Relaxed structures: P4mm BaTiO3(210) on Fm-3m Li2Te(111)

2 cells of BaTiO3(210) on 4 of Li2Te(111), with [001] along [1-21]; the film is strained by +3.1% and −1.7% in the plane and +0.8% along its normal. The learned potential PET-MAD placed the film on the substrate, for up to three pairs of terminations. DFT then relaxed up to 6 Å on each side of the interface, with the rest of the substrate held and the rest of the film rigid, and the same atoms of each slab alone.

The interface (22 Ba, 40 Li, 66 O, 20 Te and 22 Ti atoms), relaxed in r2SCAN+rVV10:
170
Lattice="0 7.9413 0 -9.1698 0 0 0 0 50.4" pbc="T T F"
Li -6.871 1.327 6.739
Li -2.286 1.327 6.739
Li -9.163 5.297 6.739
Li -4.578 5.297 6.739
Te -9.165 2.649 7.406
Te -4.58 2.649 7.406
Te -6.872 6.619 7.406
Te -2.288 6.619 7.406
Li -9.162 0.005 8.372
Li -4.577 0.005 8.372
Li -6.87 3.975 8.372
Li -2.285 3.975 8.372
Li -4.586 2.646 10.218
Li -0.001 2.646 10.218
Li -6.878 6.617 10.218
Li -2.293 6.617 10.218
Te -4.585 0 11.156
Te 0 0 11.156
Te -6.877 3.971 11.156
Te -2.292 3.971 11.156
Li -6.877 1.324 12.091
Li -2.292 1.324 12.091
Li -4.585 5.294 12.091
Li 0 5.294 12.091
Li -4.585 0 13.963
Li 0 0 13.963
Li -6.877 3.971 13.963
Li -2.292 3.971 13.963
Te -6.877 1.324 14.899
Te -2.292 1.324 14.899
Te -4.585 5.294 14.899
Te 0 5.294 14.899
Li -4.585 2.647 15.835
Li 0 2.647 15.835
Li -6.877 6.618 15.835
Li -2.292 6.618 15.835
Li -6.877 1.324 17.707
Li -2.292 1.324 17.707
Li -4.585 5.294 17.707
Li 0 5.294 17.707
Te -2.309 6.654 18.544
Te -9.151 2.628 18.645
Te -4.563 2.659 18.67
Te -6.895 6.578 18.651
Li -2.251 4.024 19.543
Li -9.164 7.91 19.547
Li -4.673 0.037 19.593
Li -6.852 3.905 19.574
Li -2.446 6.688 21.17
Li -0.066 2.706 21.432
Li -6.857 6.534 21.445
Li -4.33 2.628 21.596
Te -2.158 4.257 22.261
Te -4.715 7.908 22.377
Te -0.097 7.922 22.403
Te -6.773 3.863 22.481
Li -7.004 1.288 23.014
Li -8.977 5.337 23.256
Li -2.39 6.946 23.689
Li -1.7 2.652 24.364
O -7.53 1.455 24.87
O -7.918 5.555 24.908
Ti -7.86 3.297 25.138
O -3.158 7.34 25.243
Ti -8.039 7.367 25.205
O -3.224 3.291 25.26
Ba -4.881 5.397 25.596
O -0.363 3.274 25.738
Ba -4.903 1.382 25.814
O -0.398 7.458 26.045
O -6.792 3.485 26.603
O -6.803 7.382 26.647
Ti -2.45 3.466 26.841
Ti -2.377 7.444 26.817
O -2.264 5.342 26.938
O -2.272 1.39 26.982
Ba -8.777 5.352 27.715
O -4.112 7.381 27.741
Ba -8.762 1.421 27.782
O -4.107 3.429 27.771
O -5.926 1.489 28.507
O -5.917 5.426 28.524
Ti -5.993 7.269 28.542
Ti -5.963 3.335 28.623
O -1.283 3.393 28.642
O -1.313 7.355 28.669
O -7.656 3.425 29.384
O -7.661 7.381 29.369
Ba -3.262 1.386 29.514
Ba -3.256 5.392 29.504
O -0.426 1.441 30.406
Ti -0.636 3.346 30.362
O -5.024 3.408 30.439
O -0.426 5.412 30.406
Ti -0.636 7.317 30.362
O -5.024 7.379 30.439
Ba -6.963 1.393 31.277
O -2.236 3.404 31.268
Ba -6.963 5.363 31.277
O -2.236 7.375 31.268
O -4.094 1.441 32.198
Ti -4.304 3.346 32.154
O -8.692 3.408 32.231
O -4.094 5.412 32.198
Ti -4.304 7.317 32.154
O -8.692 7.379 32.231
Ba -1.461 1.393 33.069
O -5.904 3.404 33.06
Ba -1.461 5.363 33.069
O -5.904 7.375 33.06
Ti -7.971 3.346 33.946
Ti -7.971 7.317 33.946
O -7.761 1.441 33.99
O -3.19 3.408 34.024
O -7.761 5.412 33.99
O -3.19 7.379 34.024
Ba -5.129 1.393 34.862
O -0.402 3.404 34.853
Ba -5.129 5.363 34.862
O -0.402 7.375 34.853
Ti -2.47 3.346 35.739
Ti -2.47 7.317 35.739
O -2.26 1.441 35.782
O -6.858 3.408 35.816
O -2.26 5.412 35.782
O -6.858 7.379 35.816
O -4.07 3.404 36.645
O -4.07 7.375 36.645
Ba -8.797 1.393 36.654
Ba -8.797 5.363 36.654
Ti -6.138 3.346 37.531
Ti -6.138 7.317 37.531
O -5.928 1.441 37.575
O -1.356 3.408 37.608
O -5.928 5.412 37.575
O -1.356 7.379 37.608
Ba -3.295 1.393 38.446
O -7.738 3.404 38.437
Ba -3.295 5.363 38.446
O -7.738 7.375 38.437
O -0.48 1.447 39.379
Ti -0.664 3.329 39.359
O -5.045 3.409 39.362
O -0.48 5.418 39.379
Ti -0.664 7.3 39.359
O -5.045 7.38 39.362
Ba -6.913 1.401 40.179
Ba -6.913 5.372 40.179
O -2.272 3.403 40.262
O -2.272 7.374 40.262
O -4.133 1.426 41.127
O -8.715 3.412 41.091
Ti -4.204 3.371 41.142
O -4.133 5.397 41.127
Ti -4.204 7.342 41.142
O -8.715 7.383 41.091
O -5.908 3.401 42.076
O -5.908 7.372 42.076
Ba -1.489 1.399 42.296
Ba -1.489 5.369 42.296
Ti -7.975 3.388 42.747
Ti -7.975 7.358 42.747
O -3.403 3.406 42.89
O -3.403 7.376 42.89
O -7.578 1.418 42.957
O -7.578 5.389 42.957
Ba -5.038 1.406 43.584
Ba -5.038 5.377 43.584
O -0.232 3.398 43.703
O -0.232 7.369 43.703

The strained slab of P4mm BaTiO3(210) alone (22 Ba, 66 O and 22 Ti atoms), relaxed in r2SCAN+rVV10:
110
Lattice="0 7.9413 0 -9.1698 0 0 0 0 32" pbc="T T F"
O -7.68 1.512 6.529
O -7.68 5.482 6.529
O -3.343 3.402 6.934
O -3.343 7.373 6.934
Ti -7.973 3.358 6.964
Ti -7.973 7.328 6.964
Ba -4.937 1.413 7.618
Ba -4.937 5.383 7.618
O -0.382 3.407 7.697
O -0.382 7.378 7.697
O -6.854 3.434 8.369
Ti -2.399 3.367 8.378
Ti -2.399 7.338 8.378
O -6.854 7.405 8.368
O -2.293 1.444 8.627
O -2.293 5.415 8.627
Ba -8.79 1.401 9.537
O -4.143 3.425 9.477
Ba -8.79 5.372 9.537
O -4.142 7.395 9.477
O -5.917 1.468 10.283
O -5.916 5.439 10.283
Ti -5.925 3.328 10.41
O -1.3 3.415 10.417
Ti -5.925 7.299 10.41
O -1.3 7.386 10.417
O -7.645 3.421 11.144
O -7.645 7.392 11.144
Ba -3.203 1.398 11.206
Ba -3.203 5.368 11.206
Ti -0.633 3.353 12.113
Ti -0.633 7.324 12.113
O -0.423 1.447 12.156
O -5.021 3.414 12.19
O -0.423 5.418 12.156
O -5.021 7.385 12.19
Ba -6.96 1.399 13.028
O -2.233 3.411 13.019
Ba -6.96 5.37 13.028
O -2.233 7.382 13.019
O -4.09 1.447 13.949
Ti -4.301 3.353 13.905
O -4.09 5.418 13.949
Ti -4.301 7.324 13.905
O -8.688 3.414 13.982
O -8.688 7.385 13.982
Ba -1.458 1.399 14.82
O -5.901 3.411 14.811
Ba -1.458 5.37 14.82
O -5.901 7.382 14.811
O -7.758 1.447 15.741
Ti -7.968 3.353 15.697
O -7.758 5.418 15.741
Ti -7.968 7.324 15.697
O -3.187 3.414 15.775
O -3.187 7.385 15.775
Ba -5.126 1.399 16.613
O -0.399 3.411 16.604
Ba -5.126 5.37 16.613
O -0.399 7.382 16.604
O -2.256 1.447 17.534
Ti -2.466 3.353 17.49
O -2.256 5.418 17.534
Ti -2.466 7.324 17.49
O -6.854 3.414 17.567
O -6.854 7.385 17.567
Ba -8.794 1.399 18.405
O -4.067 3.411 18.396
Ba -8.794 5.37 18.405
O -4.067 7.382 18.396
O -5.924 1.447 19.326
Ti -6.134 3.353 19.282
O -5.924 5.418 19.326
Ti -6.134 7.324 19.282
O -1.353 3.414 19.359
O -1.353 7.385 19.359
Ba -3.292 1.399 20.197
O -7.735 3.411 20.188
Ba -3.292 5.37 20.197
O -7.735 7.382 20.188
O -0.477 1.454 21.13
Ti -0.661 3.336 21.11
O -5.041 3.416 21.113
O -0.477 5.425 21.13
Ti -0.661 7.306 21.11
O -5.041 7.387 21.113
Ba -6.91 1.408 21.93
Ba -6.91 5.378 21.93
O -2.269 3.41 22.013
O -2.269 7.381 22.013
O -8.712 3.418 22.843
O -8.712 7.389 22.843
O -4.13 1.433 22.878
Ti -4.201 3.378 22.893
O -4.13 5.403 22.878
Ti -4.201 7.349 22.893
O -5.905 3.408 23.827
O -5.905 7.378 23.827
Ba -1.486 1.405 24.047
Ba -1.486 5.376 24.047
Ti -7.972 3.394 24.498
Ti -7.972 7.365 24.498
O -3.4 3.412 24.641
O -3.4 7.383 24.641
O -7.575 1.425 24.708
O -7.575 5.396 24.708
Ba -5.035 1.413 25.335
Ba -5.035 5.384 25.335
O -0.229 3.405 25.454
O -0.229 7.376 25.454

The interface (22 Ba, 40 Li, 66 O, 20 Te and 22 Ti atoms), relaxed in r2SCAN+rVV10:
170
Lattice="0 7.9413 0 -9.1698 0 0 0 0 51.2" pbc="T T F"
Li -6.871 1.327 6.889
Li -2.286 1.327 6.889
Li -9.163 5.297 6.889
Li -4.578 5.297 6.889
Te -9.165 2.649 7.556
Te -4.58 2.649 7.556
Te -6.872 6.619 7.556
Te -2.288 6.619 7.556
Li -9.162 0.005 8.522
Li -4.577 0.005 8.522
Li -6.87 3.975 8.522
Li -2.285 3.975 8.522
Li -4.586 2.646 10.367
Li -0.001 2.646 10.367
Li -6.878 6.617 10.367
Li -2.293 6.617 10.367
Te -4.585 0 11.305
Te 0 0 11.305
Te -6.877 3.971 11.305
Te -2.292 3.971 11.305
Li -6.877 1.324 12.241
Li -2.292 1.324 12.241
Li -4.585 5.294 12.241
Li 0 5.294 12.241
Li -4.585 0 14.113
Li 0 0 14.113
Li -6.877 3.971 14.113
Li -2.292 3.971 14.113
Te -6.877 1.324 15.049
Te -2.292 1.324 15.049
Te -4.585 5.294 15.049
Te 0 5.294 15.049
Li -4.585 2.647 15.985
Li 0 2.647 15.985
Li -6.877 6.618 15.985
Li -2.292 6.618 15.985
Li -6.877 1.324 17.856
Li -2.292 1.324 17.856
Li -4.585 5.294 17.856
Li 0 5.294 17.856
Te -4.625 2.64 18.724
Te -0.033 2.665 18.827
Te -6.845 6.614 18.762
Te -2.266 6.599 18.82
Li -6.887 3.949 19.743
Li -2.41 3.921 19.693
Li -9.13 7.938 19.687
Li -4.516 0.056 19.776
Li -4.804 2.692 21.494
Li -0.068 5.147 21.454
Li -6.657 6.677 21.514
Li -0.073 2.351 21.698
Li -2.376 6.694 21.718
Te -2.478 3.931 22.432
Te -8.983 7.666 22.426
Te -7.056 3.964 22.514
Te -4.423 0.203 22.564
Li -5.303 5.838 23.712
Li -4.147 2.488 24.35
Li -6.5 0.578 24.396
Ba -1.109 0.626 25.312
Ba -0.863 4.621 25.288
O -5.899 6.603 25.273
O -5.749 2.395 25.362
O -7.594 0.593 26.066
O -2.78 2.604 26.144
O -7.447 4.542 26.243
O -2.692 6.525 26.217
Ti -7.255 2.624 26.325
Ti -7.314 6.59 26.357
O -0.097 2.587 26.902
Ba -4.607 4.598 26.949
Ba -4.581 0.551 27.001
O -0.067 6.546 26.955
Ti -1.984 2.609 27.81
O -1.881 0.609 27.936
O -1.858 4.556 27.941
Ti -1.962 6.546 27.858
O -6.473 2.554 27.973
O -6.445 6.622 27.963
Ba -8.39 0.608 28.841
O -3.68 2.605 28.785
O -3.666 6.547 28.815
Ba -8.367 4.551 28.865
O -5.474 0.637 29.716
O -5.502 4.613 29.682
Ti -5.586 2.507 29.779
O -0.905 2.59 29.754
Ti -5.586 6.486 29.793
O -0.897 6.56 29.756
Ba -2.822 0.587 30.589
O -7.252 2.589 30.576
Ba -2.829 4.545 30.59
O -7.255 6.565 30.572
O -0.013 0.628 31.526
Ti -0.223 2.533 31.483
O -0.013 4.598 31.526
Ti -0.223 6.504 31.483
O -4.611 2.595 31.56
O -4.611 6.565 31.56
Ba -6.55 0.58 32.398
O -1.823 2.591 32.389
Ba -6.55 4.55 32.398
O -1.823 6.562 32.389
O -3.68 0.628 33.318
Ti -3.89 2.533 33.275
O -3.68 4.598 33.318
Ti -3.89 6.504 33.275
O -8.278 2.595 33.352
O -8.278 6.565 33.352
Ba -1.048 0.58 34.19
O -5.491 2.591 34.181
Ba -1.048 4.55 34.19
O -5.491 6.562 34.181
O -7.348 0.628 35.111
Ti -7.558 2.533 35.067
O -2.777 2.595 35.144
O -7.348 4.598 35.111
Ti -7.558 6.504 35.067
O -2.777 6.565 35.144
Ba -4.716 0.58 35.982
O -9.159 2.591 35.973
Ba -4.716 4.55 35.982
O -9.159 6.562 35.973
O -1.846 0.628 36.903
Ti -2.057 2.533 36.859
O -6.445 2.595 36.937
O -1.846 4.598 36.903
Ti -2.057 6.504 36.859
O -6.445 6.565 36.937
Ba -8.384 0.58 37.775
O -3.657 2.591 37.765
Ba -8.384 4.55 37.775
O -3.657 6.562 37.765
O -5.514 0.628 38.695
Ti -5.724 2.533 38.652
O -0.943 2.595 38.729
O -5.514 4.598 38.695
Ti -5.724 6.504 38.652
O -0.943 6.565 38.729
Ba -2.957 0.581 39.604
O -7.39 2.589 39.55
Ba -2.957 4.552 39.604
O -7.39 6.56 39.55
Ti -0.231 2.544 40.408
O -4.712 2.603 40.407
Ti -0.231 6.515 40.408
O -4.712 6.573 40.407
O -0.018 0.628 40.551
O -0.018 4.598 40.551
Ba -6.415 0.579 41.273
O -1.828 2.594 41.324
Ba -6.415 4.55 41.273
O -1.828 6.565 41.324
O -3.735 0.64 42.197
O -3.735 4.611 42.197
Ti -3.737 2.502 42.428
Ti -3.737 6.473 42.428
O -8.318 2.609 42.508
O -8.318 6.579 42.508
O -5.628 2.586 43.149
O -5.628 6.556 43.149
Ba -1.12 0.587 43.208
Ba -1.12 4.558 43.208
O -2.706 2.589 43.832
O -2.706 6.56 43.832
Ti -7.217 2.546 43.891
Ti -7.217 6.517 43.891
O -7.494 0.676 44.339
O -7.494 4.646 44.339

The strained slab of P4mm BaTiO3(210) alone (22 Ba, 66 O and 22 Ti atoms), relaxed in r2SCAN+rVV10:
110
Lattice="0 7.9413 0 -9.1698 0 0 0 0 32" pbc="T T F"
O -5.848 2.583 6.491
O -5.848 6.553 6.491
Ba -0.963 0.594 6.656
Ba -0.963 4.565 6.656
O -7.596 0.6 7.315
O -2.679 2.582 7.335
O -7.595 4.57 7.315
O -2.679 6.552 7.335
Ti -7.266 2.575 7.486
Ti -7.266 6.545 7.486
Ba -4.64 0.584 7.937
Ba -4.64 4.555 7.937
O -0.111 2.583 8.091
O -0.111 6.554 8.091
Ti -2.022 2.571 9.047
Ti -2.022 6.541 9.047
O -1.878 0.6 9.104
O -6.448 2.596 9.132
O -1.878 4.571 9.104
O -6.448 6.566 9.132
Ba -8.366 0.578 10.024
O -3.683 2.59 9.956
Ba -8.366 4.549 10.024
O -3.683 6.561 9.956
O -5.498 0.638 10.859
Ti -5.605 2.492 10.918
O -0.92 2.584 10.912
O -5.498 4.609 10.859
Ti -5.605 6.463 10.919
O -0.92 6.555 10.911
O -7.271 2.585 11.731
O -7.271 6.556 11.731
Ba -2.854 0.573 11.761
Ba -2.854 4.543 11.761
Ti -0.23 2.526 12.641
Ti -0.23 6.496 12.641
O -0.02 0.62 12.684
O -4.618 2.587 12.718
O -0.02 4.591 12.684
O -4.618 6.558 12.718
O -1.83 2.584 13.547
O -1.83 6.554 13.547
Ba -6.557 0.572 13.556
Ba -6.557 4.543 13.556
Ti -3.898 2.526 14.433
Ti -3.898 6.496 14.433
O -3.688 0.62 14.477
O -8.286 2.587 14.51
O -3.688 4.591 14.477
O -8.286 6.558 14.51
Ba -1.056 0.572 15.348
O -5.498 2.584 15.339
Ba -1.056 4.543 15.348
O -5.498 6.554 15.339
Ti -7.566 2.526 16.226
Ti -7.566 6.496 16.226
O -7.356 0.62 16.269
O -2.784 2.587 16.303
O -7.356 4.591 16.269
O -2.784 6.558 16.303
Ba -4.723 0.572 17.141
O -9.166 2.584 17.132
Ba -4.723 4.543 17.141
O -9.166 6.554 17.132
Ti -2.064 2.526 18.018
Ti -2.064 6.496 18.018
O -1.854 0.62 18.061
O -6.452 2.587 18.095
O -1.854 4.591 18.061
O -6.452 6.558 18.095
Ba -8.391 0.572 18.933
O -3.664 2.584 18.924
Ba -8.391 4.543 18.933
O -3.664 6.554 18.924
Ti -5.732 2.526 19.81
Ti -5.732 6.496 19.81
O -5.522 0.62 19.854
O -0.95 2.587 19.887
O -5.522 4.591 19.854
O -0.95 6.558 19.887
O -7.397 2.582 20.709
O -7.397 6.553 20.709
Ba -2.964 0.574 20.762
Ba -2.964 4.544 20.762
Ti -0.238 2.537 21.566
O -4.72 2.595 21.566
Ti -0.238 6.507 21.566
O -4.72 6.566 21.566
O -0.025 0.62 21.709
O -0.025 4.591 21.709
Ba -6.422 0.572 22.431
Ba -6.422 4.542 22.431
O -1.835 2.587 22.482
O -1.835 6.558 22.482
O -3.742 0.633 23.356
O -3.742 4.604 23.356
Ti -3.744 2.495 23.586
Ti -3.744 6.465 23.586
O -8.326 2.601 23.666
O -8.326 6.572 23.666
O -5.636 2.578 24.307
O -5.636 6.549 24.307
Ba -1.128 0.58 24.367
Ba -1.128 4.551 24.367
Ti -7.225 2.539 25.049
O -2.713 2.582 24.99
Ti -7.225 6.509 25.049
O -2.713 6.553 24.99
O -7.502 0.668 25.498
O -7.502 4.639 25.498
